Relaxed point defects in Bi2Ti4O11 (C2/m)

Each is one defect in a periodic cell, named by the atoms that it adds and removes. Nearby atoms may have rearranged, and its site needn't be the most stable one. Unless it was free, the lattice is the bulk crystal's, which may come from another functional.

Ca in place of one Ti atom (Bi10CaO55Ti19), relaxed in HSE06:
85
Lattice="-6.9028 0 7.4618 -7.821 0 -7.4557 -7.3619 -9.4413 0.003" pbc="T T T"
O -12.444 -5.506 -6.987
Ti -6.776 -0.019 -6.114
O -13.765 -7.547 -5.779
O -15.787 -9.301 -5.57
O -11.1 -7.356 -4.911
O -11.109 -3.833 -4.878
O -8.533 -3.59 -4.769
O -5.533 -0.007 -4.425
O -13.129 -5.727 -4.111
Ti -12.844 -3.847 -3.95
Ti -12.885 -7.613 -3.949
Ca -9.033 -0.176 -3.557
Ti -9.835 -7.554 -3.518
Ti -9.777 -3.794 -3.386
O -9.576 -5.718 -3.158
O -17.324 -7.66 -3.089
O -14.434 -7.866 -2.826
O -9.957 -2.027 -2.775
O -7.074 -1.592 -2.797
O -18.464 -8.441 -2.663
O -11.615 -7.682 -2.473
O -14.078 -3.7 -2.534
O -4.248 -1.768 -2.48
O -11.522 -4.021 -2.424
O -15.99 -5.676 -1.885
O -8.648 -7.646 -1.811
O -8.516 -3.849 -1.815
Ti -8.257 -5.769 -1.573
Ti -15.613 -3.743 -1.629
Ti -15.622 -7.538 -1.477
Ti -8.239 -2.009 -1.419
O -16.044 -9.439 -1.178
Bi -11.813 -2.092 -1.188
Bi -19.524 -7.401 -0.971
Bi -12.17 -9.427 -0.924
Bi -12.101 -5.699 -0.93
Bi -4.786 -3.753 -0.933
O -10.059 -5.688 -0.359
O -14.393 -0.138 -0.363
O -2.714 -0.042 -0.355
O -17.42 -7.372 -0.28
O -9.908 -2.043 -0.18
O -14.536 -7.324 -0.087
O -14.813 -3.766 0.048
O -7.123 -2.136 -0.034
O -7.381 -5.725 0.058
O -11.814 -0.043 0.139
O -11.936 -7.596 0.414
O -11.959 -3.764 0.358
O -4.586 -1.947 0.44
Bi -17.171 -9.393 0.815
Bi -2.534 -1.852 1.027
Bi -9.866 -7.752 1.086
Bi -17.314 -5.583 1.163
Bi -9.937 -3.867 1.214
O -13.446 -9.436 1.742
Ti -13.863 -7.465 1.664
Ti -6.589 -5.749 1.709
Ti -13.958 -3.705 1.655
Ti -6.487 -1.955 1.737
O -13.503 -5.574 1.841
O -13.425 -1.893 1.765
O -6.197 -3.846 1.944
O -3.222 -0.083 2.368
O -15.396 -7.547 2.55
O -10.675 -2.091 2.548
O -8.055 -1.876 2.55
O -10.693 -5.529 2.582
O -8.094 -5.92 2.688
O -12.498 -7.489 3.047
Ti -12.254 -9.363 3.222
O -5.125 -1.909 3.183
O -12.687 -3.733 3.368
Ti -12.414 -5.585 3.53
Ti -12.443 -1.846 3.535
Ti -9.408 -1.829 3.933
Ti -9.387 -5.589 4.043
O -9.136 0 4.133
O -9.165 -3.773 4.233
O -13.413 -9.384 4.665
O -13.638 -5.832 4.901
O -11.076 -5.64 5.05
O -8.187 -1.867 5.555
Ti -7.567 -0.031 5.629
O -9.618 -3.75 7.042

Ca in place of one Ti atom (Bi10CaO55Ti19, charge -2), relaxed in HSE06:
85
Lattice="-6.9028 0 7.4618 -7.821 0 -7.4557 -7.3619 -9.4413 0.003" pbc="T T T"
O -12.435 -5.609 -7.038
Ti -6.872 -0.002 -5.979
O -13.833 -7.541 -5.718
O -15.862 -9.44 -5.414
O -11.066 -7.386 -4.927
O -11.07 -3.876 -4.913
O -8.471 -3.815 -4.823
O -5.584 0 -4.348
O -13.055 -5.681 -4.14
Ti -12.794 -7.572 -3.983
Ti -12.817 -3.79 -3.94
Ca -17.001 -9.44 -3.526
Ti -9.786 -7.572 -3.514
Ti -9.758 -3.822 -3.426
O -9.61 -5.72 -3.119
O -16.938 -7.375 -3.041
O -9.57 -2.066 -3.049
O -14.18 -7.716 -2.665
O -6.814 -1.724 -2.665
O -14.098 -3.641 -2.596
O -11.55 -7.647 -2.475
O -4.186 -1.801 -2.477
O -11.717 -0.003 -2.455
O -11.509 -3.82 -2.435
O -15.902 -5.575 -1.77
O -8.542 -3.865 -1.774
O -8.701 -7.601 -1.749
Ti -15.586 -7.469 -1.597
Ti -8.23 -5.736 -1.596
Ti -15.593 -3.701 -1.592
Ti -8.223 -1.967 -1.6
O -8.654 -0.001 -1.346
Bi -4.813 -0.002 -1.059
Bi -19.487 -7.57 -0.98
Bi -12.113 -5.627 -0.994
Bi -4.752 -3.819 -1
Bi -12.127 -1.879 -0.981
O -10.09 -5.663 -0.353
O -2.72 -0.002 -0.365
O -17.435 -7.463 -0.332
O -10.074 -1.979 -0.337
O -14.31 -0.001 -0.328
O -14.696 -7.365 0.029
O -7.346 -5.717 0.027
O -14.71 -3.722 0.031
O -7.335 -2.08 0.026
O -11.784 -0.001 0.312
O -12.006 -7.542 0.357
O -11.975 -3.836 0.421
O -4.647 -1.903 0.356
Bi -9.663 -0.002 0.701
Bi -10.001 -7.664 1.071
Bi -17.291 -5.591 1.113
Bi -9.928 -3.85 1.109
Bi -2.643 -1.783 1.071
Ti -13.853 -7.548 1.643
Ti -6.49 -1.897 1.639
Ti -6.516 -5.668 1.663
Ti -13.88 -3.778 1.669
O -13.376 -1.902 1.741
O -6.165 -0.001 1.691
O -13.425 -5.644 1.844
O -6.064 -3.8 1.844
O -10.753 -9.44 2.276
O -10.61 -5.566 2.543
O -10.608 -2.05 2.53
O -15.346 -7.536 2.645
O -8.01 -5.634 2.634
O -7.984 -1.906 2.641
O -5.078 -1.895 3.149
O -12.438 -7.543 3.152
O -12.596 -3.758 3.315
Ti -12.355 -5.661 3.517
Ti -12.334 -1.878 3.475
Ti -4.973 -0.005 3.468
Ti -9.326 -1.866 3.943
Ti -9.298 -5.617 4.03
O -9.207 -0.001 4.217
O -9.146 -3.724 4.337
O -13.868 -9.437 4.497
O -13.642 -5.797 4.858
O -11.052 -5.618 5.021
O -8.238 -1.839 5.706
Ti -15.09 -9.44 5.76
O -9.632 -3.773 7.104

Ca in place of one Ti atom (Bi10CaO55Ti19, charge -1, atomic moments summing to 0.8 μB), relaxed in HSE06:
85
Lattice="-6.9028 0 7.4618 -7.821 0 -7.4557 -7.3619 -9.4413 0.003" pbc="T T T"
O -12.453 -5.568 -6.992
Ti -6.764 0 -6.126
O -13.816 -7.547 -5.744
O -15.751 -9.434 -5.551
O -11.099 -7.37 -4.903
O -11.096 -3.761 -4.899
O -8.496 -3.597 -4.778
O -5.533 0.001 -4.457
O -13.092 -5.708 -4.116
Ti -12.886 -7.615 -3.941
Ti -12.836 -3.846 -3.939
Ca -16.696 -9.434 -3.573
Ti -9.861 -7.552 -3.5
Ti -9.753 -3.776 -3.412
O -9.56 -5.704 -3.191
O -14.388 -7.852 -2.8
O -17.279 -7.432 -2.792
O -9.888 -2.008 -2.813
O -7.016 -1.59 -2.799
O -14.077 -3.61 -2.553
O -11.72 -0.011 -2.558
O -11.614 -7.714 -2.49
O -11.513 -4.008 -2.451
O -4.248 -1.733 -2.493
O -15.868 -5.612 -1.835
O -8.508 -3.829 -1.833
O -8.76 -7.577 -1.722
Ti -8.231 -5.723 -1.614
Ti -15.595 -3.716 -1.608
Ti -15.593 -7.485 -1.476
Ti -8.236 -1.953 -1.489
Bi -19.146 -7.57 -1.303
Bi -11.819 -1.858 -1.267
O -16.07 -9.439 -1.218
Bi -12.167 -5.581 -0.92
Bi -4.807 -3.861 -0.924
Bi -4.819 0.001 -0.922
O -10.099 -5.643 -0.365
O -2.683 -0.003 -0.389
O -17.281 -7.396 -0.186
O -9.926 -2.04 -0.2
O -14.528 -7.366 -0.031
O -7.174 -2.074 -0.033
O -7.411 -5.657 0.056
O -14.771 -3.783 0.056
O -11.712 -0.007 0.155
O -11.943 -7.554 0.417
O -4.584 -1.893 0.416
O -11.993 -3.866 0.462
Bi -9.702 -0.001 0.849
Bi -9.913 -7.556 1.004
Bi -2.554 -1.895 1.013
Bi -17.331 -5.596 1.2
Bi -9.965 -3.844 1.19
Ti -6.525 -5.733 1.642
Ti -13.891 -3.709 1.649
Ti -13.854 -7.517 1.716
O -13.363 -1.893 1.714
Ti -6.497 -1.929 1.708
O -6.128 0.001 1.728
O -13.497 -5.613 1.899
O -6.147 -3.829 1.905
O -10.618 -9.438 2.29
O -15.397 -7.566 2.586
O -10.634 -5.671 2.559
O -10.64 -2.067 2.551
O -8.038 -1.871 2.581
O -8.035 -5.863 2.685
O -12.473 -7.54 3.178
O -5.114 -1.898 3.17
O -12.637 -3.729 3.336
Ti -4.811 -0.006 3.262
Ti -12.375 -5.594 3.511
Ti -12.423 -1.829 3.516
Ti -9.288 -5.654 4.04
Ti -9.401 -1.882 3.956
O -9.128 -0.001 4.183
O -9.099 -3.743 4.261
O -13.872 -9.438 4.513
O -13.618 -5.825 4.903
O -11.056 -5.426 5.006
O -8.301 -1.866 5.726
Ti -7.872 -0.001 5.829
O -6.476 -0.017 6.972
O -9.638 -3.791 7.092
